Relaxed crystal structures

Ac2CuFeO6 (R-3), relaxed in r2SCAN:
{"group": "R-3", "cell": {"a": 5.579, "c": 13.613}, "sites": [["Ac", "6c", 0, 0, 0.25], ["Fe", "3a", 0, 0, 0], ["Cu", "3b", 0, 0, 0.5], ["O", "18f", 0.5253, 0.0047, 0.2511]]}
